Relaxed structures: KTlS3

In KTlS3, one S atom in 24 (next to 2 S) was replaced by P or Se. All runs used one cell of 40 atoms, in which the atoms and the lattice relaxed.

KTlS3 (Cc), relaxed in HSE06:
{"group": "Cc", "cell": {"a": 7.263, "b": 10.368, "c": 7.409, "beta": 90.01}, "sites": [["K", "4a", 0.0001, 0.096, 0.4981], ["S", "4a", 0.2252, 0.1674, 0.892], ["S", "4a", 0.2747, 0.3327, 0.392], ["S", "4a", 0.5, 0.2929, 0.5559], ["Tl", "4a", 0, 0.4136, 0.7029]]}

KTlS3 (Cc), relaxed in r2SCAN:
{"group": "Cc", "cell": {"a": 7.235, "b": 10.209, "c": 7.319, "beta": 90.01}, "sites": [["K", "4a", 0.0001, 0.0975, 0.5008], ["S", "4a", 0.2276, 0.1662, 0.89], ["S", "4a", 0.2722, 0.334, 0.39], ["S", "4a", 0.4999, 0.2921, 0.5561], ["Tl", "4a", 0.0001, 0.4211, 0.704]]}

KTlS3 (Cc), relaxed in r2SCAN+rVV10:
{"group": "Cc", "cell": {"a": 7.187, "b": 10.041, "c": 7.214, "beta": 90.01}, "sites": [["K", "4a", 0.4998, 0.4027, 0.9979], ["S", "4a", 0.0001, 0.2102, 0.9422], ["S", "4a", 0.2286, 0.1667, 0.1115], ["S", "4a", 0.2716, 0.333, 0.6115], ["Tl", "4a", 0.4999, 0.0743, 0.796]]}

P substituting for S (next to 2 S) in KTlS3 (Cc), 1 in 24, spin-polarized, relaxed in HSE06:
40
Lattice="7.3053 0.0342 -7.4363 -7.2747 0.0443 -7.4059 -7.2971 10.3674 -0.0397" pbc="T T T"
S -5.598 8.659 -11.972
S -5.274 3.544 -11.92
S -1.999 3.483 -11.936
S -8.871 8.682 -11.928
K 0.085 1.045 -11.159
K -3.602 6.247 -11.14
S -3.637 3.124 -10.713
S -7.223 8.263 -10.732
Tl -10.925 9.982 -9.892
Tl -0.012 4.338 -9.631
Tl -7.218 4.356 -9.612
Tl -3.617 9.508 -9.645
S 1.661 1.713 -8.208
S -5.664 1.801 -8.235
S -1.617 1.755 -8.234
S -9.25 6.801 -8.173
S -5.282 6.918 -8.214
S -2.009 6.965 -8.234
P -10.935 7.857 -7.609
K 0.064 9.349 -7.497
K -7.309 9.351 -7.482
K -3.614 4.218 -7.396
K 3.672 4.16 -7.444
S -7.299 2.145 -6.996
S 0.019 2.143 -7.008
S -3.643 7.353 -7.013
Tl 3.676 0.857 -5.977
Tl -3.611 0.902 -5.909
Tl -0.011 6.105 -5.858
Tl -7.206 6.096 -5.845
S -5.293 3.519 -4.488
S -2.011 3.473 -4.503
S -5.714 8.6 -4.524
S -8.988 8.682 -4.533
K -0.022 1.017 -3.739
K -3.626 6.247 -3.62
S -3.651 3.054 -3.299
S -7.362 8.235 -3.313
S -1.666 1.633 -0.777
S -5.333 6.734 -0.769

P substituting for S (next to 2 S) in KTlS3 (Cc), 1 in 24, spin-polarized, relaxed in PBEsol:
40
Lattice="7.0942 0.0285 -7.1395 -7.0866 0.0304 -7.1321 -7.0918 10.0858 -0.0372" pbc="T T T"
S -5.413 8.355 -11.56
S -1.898 3.364 -11.512
K 0.054 0.966 -10.689
K -3.531 6.026 -10.676
S -3.545 2.974 -10.28
S -7.026 7.958 -10.267
Tl -10.633 9.719 -9.501
Tl -7.058 4.287 -9.258
Tl -0.019 4.282 -9.263
Tl -3.539 9.304 -9.319
S -5.461 1.745 -7.941
S -1.628 1.728 -7.942
S 1.656 1.704 -7.919
S -8.95 6.664 -7.924
S -5.182 6.773 -7.934
S -1.909 6.791 -7.937
P -10.637 7.698 -7.269
K -3.535 4.122 -7.088
K 3.555 4.106 -7.114
K -7.095 9.138 -7.144
K 0.022 9.138 -7.147
S -7.102 2.147 -6.691
S 0.012 2.147 -6.693
S -3.546 7.213 -6.702
Tl -3.539 0.793 -5.691
Tl 3.552 0.759 -5.749
Tl -0.006 5.848 -5.654
Tl -7.07 5.847 -5.649
S -1.901 3.359 -4.35
S 1.897 3.355 -4.379
S -8.768 8.345 -4.422
S -5.192 3.372 -4.349
S -5.491 8.345 -4.336
S -1.603 8.358 -4.337
K -0.033 0.94 -3.554
K -3.539 6.027 -3.488
S -3.547 2.909 -3.13
S -7.156 7.933 -3.131
S -1.659 1.66 -0.784
S -5.231 6.624 -0.794

P substituting for S (next to 2 S) in KTlS3 (Cc), 1 in 24, spin-polarized, relaxed in r2SCAN:
40
Lattice="7.2782 0.0269 -7.3264 -7.264 0.0323 -7.3124 -7.275 10.2069 -0.0345" pbc="T T T"
S -1.984 3.435 -11.788
S -8.872 8.524 -11.775
S -5.578 8.527 -11.825
K 0.056 1.029 -10.981
K -3.607 6.159 -10.99
S -3.635 3.067 -10.567
S -7.21 8.11 -10.579
Tl -10.905 9.842 -9.731
Tl -7.213 4.339 -9.469
Tl -0.031 4.326 -9.478
Tl -3.625 9.421 -9.511
S -5.636 1.748 -8.13
S -1.634 1.715 -8.131
S 1.665 1.668 -8.102
S -9.22 6.686 -8.089
S -5.281 6.809 -8.123
S -1.992 6.84 -8.132
P -10.912 7.722 -7.482
K 0.056 9.189 -7.358
K -3.616 4.128 -7.285
K 3.651 4.082 -7.313
K -7.301 9.19 -7.35
S -7.285 2.12 -6.897
S 0.013 2.118 -6.902
S -3.636 7.242 -6.91
Tl 3.653 0.763 -5.878
Tl -3.621 0.815 -5.809
Tl -7.198 5.919 -5.765
Tl -0.034 5.923 -5.774
S 1.981 3.447 -4.468
S -8.97 8.543 -4.496
S -5.676 8.465 -4.464
S -1.987 3.432 -4.447
S -5.292 3.46 -4.44
K -0.018 1.008 -3.664
K -3.623 6.148 -3.571
S -7.341 8.088 -3.261
S -3.64 2.993 -3.245
S -1.67 1.612 -0.78
S -5.329 6.636 -0.784

P substituting for S (next to 2 S) in KTlS3 (Cc), 1 in 24, spin-polarized, relaxed in r2SCAN+rVV10:
40
Lattice="7.2211 0.0199 -7.2083 -7.2132 0.0203 -7.2007 -7.2175 10.0478 -0.0246" pbc="T T T"
S -1.962 3.363 -11.614
S -8.823 8.373 -11.593
S -5.541 8.361 -11.648
K 0.046 0.996 -10.799
K -3.592 6.042 -10.814
S -3.608 2.981 -10.388
S -7.165 7.949 -10.39
Tl -10.824 9.665 -9.536
Tl -3.602 9.3 -9.369
Tl -7.173 4.298 -9.325
Tl -0.031 4.29 -9.328
S 1.658 1.646 -7.986
S -5.584 1.711 -8.007
S -1.631 1.692 -8.007
S -9.143 6.591 -7.986
S -5.246 6.713 -8.007
S -1.969 6.733 -8.01
P -10.828 7.572 -7.261
K 3.619 4.025 -7.184
K -3.596 4.062 -7.165
K -7.239 9.05 -7.216
K 0.044 9.051 -7.22
S -7.231 2.104 -6.774
S 0.014 2.105 -6.776
S -3.608 7.151 -6.784
Tl 3.618 0.708 -5.776
Tl -3.603 0.764 -5.713
Tl -7.172 5.78 -5.689
Tl -0.028 5.782 -5.695
S -5.256 3.39 -4.378
S -1.963 3.375 -4.381
S 1.961 3.369 -4.409
S -5.61 8.338 -4.39
S -8.892 8.365 -4.441
K -0.024 0.98 -3.595
K -3.599 6.04 -3.525
S -3.61 2.922 -3.173
S -7.27 7.932 -3.186
S -1.66 1.608 -0.781
S -5.292 6.558 -0.787

Se substituting for S (next to 2 S) in KTlS3 (Cc), 1 in 24, relaxed in HSE06:
40
Lattice="7.2758 0.01 -7.4232 -7.2714 0.01 -7.4188 -7.2736 10.3692 -0.0117" pbc="T T T"
S -2.001 3.453 -11.933
S -5.592 8.696 -11.935
K 0.005 1.012 -11.151
K -3.632 6.178 -11.088
S -3.635 3.029 -10.718
S -7.236 8.23 -10.747
Tl -10.904 9.489 -9.65
Tl -7.272 4.305 -9.638
Tl 0.008 4.305 -9.639
Tl -3.632 9.51 -9.624
S -5.632 1.735 -8.228
S -1.64 1.73 -8.228
S 1.635 1.758 -8.228
S -9.201 6.926 -8.243
S -5.271 6.912 -8.222
S -2 6.917 -8.223
K -7.255 9.383 -7.457
K -0.009 9.383 -7.459
K -3.632 4.181 -7.432
K 3.641 4.203 -7.447
S -7.266 2.155 -7.013
S -0.006 2.155 -7.015
S -3.636 7.326 -7.008
Se -10.91 7.439 -6.913
Tl -3.633 0.892 -5.919
Tl 3.641 0.912 -5.925
Tl -7.234 6.069 -5.946
Tl -0.032 6.07 -5.948
S 2.003 3.448 -4.512
S -5.274 3.466 -4.509
S -1.999 3.459 -4.511
S -5.671 8.613 -4.544
S -1.603 8.619 -4.544
S -8.953 8.691 -4.512
K 0.004 1.002 -3.73
K -3.634 6.189 -3.712
S -3.637 3.046 -3.298
S -7.31 8.219 -3.327
S -1.635 1.742 -0.806
S -5.347 6.91 -0.822

Se substituting for S (next to 2 S) in KTlS3 (Cc), 1 in 24, relaxed in PBEsol:
40
Lattice="7.0667 0.0022 -7.1533 -7.0649 0.0009 -7.1516 -7.0649 10.0859 -0.0012" pbc="T T T"
S -1.895 3.326 -11.533
S -5.377 8.434 -11.534
K -0.006 0.942 -10.707
K -3.53 5.975 -10.643
S -3.532 2.888 -10.296
S -7.023 7.927 -10.327
Tl -7.065 4.261 -9.297
Tl 0.003 4.262 -9.298
Tl -10.595 9.279 -9.3
Tl -3.53 9.321 -9.254
S -5.42 1.713 -7.962
S -1.645 1.711 -7.962
S 1.636 1.722 -7.956
S -8.887 6.745 -7.975
S -5.17 6.754 -7.95
S -1.893 6.757 -7.95
K -3.531 4.097 -7.121
K 3.535 4.105 -7.138
K -7.06 9.149 -7.14
K 0.001 9.149 -7.141
S -7.057 2.147 -6.723
S -0.008 2.148 -6.724
S -3.532 7.18 -6.712
Se -10.598 7.272 -6.596
Tl -3.532 0.797 -5.709
Tl 3.535 0.795 -5.712
Tl -7.039 5.807 -5.74
Tl -0.023 5.807 -5.74
S -5.173 3.332 -4.373
S -1.892 3.33 -4.373
S 1.896 3.328 -4.381
S -5.458 8.338 -4.402
S -1.607 8.342 -4.403
S -8.752 8.435 -4.381
K 0.01 0.94 -3.555
K -3.531 5.981 -3.53
S -7.106 7.925 -3.174
S -3.533 2.895 -3.139
S -1.636 1.717 -0.804
S -5.244 6.739 -0.822

Se substituting for S (next to 2 S) in KTlS3 (Cc), 1 in 24, relaxed in r2SCAN:
40
Lattice="7.2523 0.0036 -7.3374 -7.2503 0.003 -7.3354 -7.2509 10.1981 -0.0037" pbc="T T T"
S -1.98 3.4 -11.815
S -5.563 8.556 -11.809
K 0 1.004 -11.001
K -3.623 6.087 -10.938
S -3.625 2.964 -10.601
S -7.217 8.074 -10.62
Tl -7.249 4.303 -9.515
Tl 0.003 4.304 -9.516
Tl -10.873 9.409 -9.531
Tl -3.623 9.419 -9.488
S -9.154 6.776 -8.167
S -5.597 1.693 -8.149
S -1.654 1.69 -8.149
S 1.643 1.703 -8.146
S -5.272 6.788 -8.134
S -1.978 6.792 -8.134
K -3.623 4.096 -7.325
K 3.628 4.101 -7.34
K -7.246 9.204 -7.342
K 0.001 9.204 -7.343
S -7.243 2.123 -6.933
S -0.008 2.123 -6.934
S -3.625 7.215 -6.919
Se -10.877 7.305 -6.834
Tl -7.222 5.884 -5.861
Tl -0.026 5.884 -5.862
Tl -3.624 0.813 -5.832
Tl 3.628 0.805 -5.844
S -5.273 3.414 -4.469
S -1.978 3.412 -4.47
S 1.98 3.401 -4.479
S -5.634 8.482 -4.498
S -1.617 8.486 -4.498
S -8.938 8.555 -4.472
K 0.005 1.001 -3.665
K -3.624 6.103 -3.643
S -3.626 2.981 -3.257
S -7.284 8.07 -3.284
S -1.643 1.696 -0.809
S -5.348 6.768 -0.83

Se substituting for S (next to 2 S) in KTlS3 (Cc), 1 in 24, relaxed in r2SCAN+rVV10:
40
Lattice="7.1966 -0.0007 -7.2294 -7.1947 -0.0007 -7.2275 -7.1957 10.0404 0.0019" pbc="T T T"
S -1.957 3.338 -11.652
S -5.517 8.409 -11.643
K -0.001 0.98 -10.828
K -3.595 5.986 -10.764
S -3.597 2.893 -10.432
S -7.164 7.92 -10.445
Tl -7.191 4.276 -9.375
Tl -0.002 4.276 -9.376
Tl -10.791 9.303 -9.388
Tl -3.595 9.311 -9.344
S -9.077 6.663 -8.059
S -5.544 1.671 -8.038
S -1.651 1.669 -8.038
S 1.636 1.673 -8.035
S -5.239 6.69 -8.02
S -1.955 6.694 -8.02
K -3.596 4.037 -7.205
K 3.6 4.029 -7.224
K -7.198 9.059 -7.22
K 0.008 9.059 -7.221
S -7.186 2.107 -6.816
S -0.009 2.107 -6.817
S -3.598 7.125 -6.8
Se -10.793 7.199 -6.717
Tl 3.598 0.741 -5.758
Tl -7.173 5.747 -5.77
Tl -0.018 5.747 -5.77
Tl -3.597 0.767 -5.745
S 1.958 3.341 -4.425
S -5.24 3.355 -4.411
S -1.955 3.353 -4.411
S -5.58 8.346 -4.435
S -1.616 8.349 -4.435
S -8.874 8.413 -4.414
K 0.005 0.981 -3.6
K -3.596 6.005 -3.577
S -3.598 2.912 -3.192
S -7.226 7.921 -3.217
S -1.636 1.672 -0.807
S -5.314 6.659 -0.831
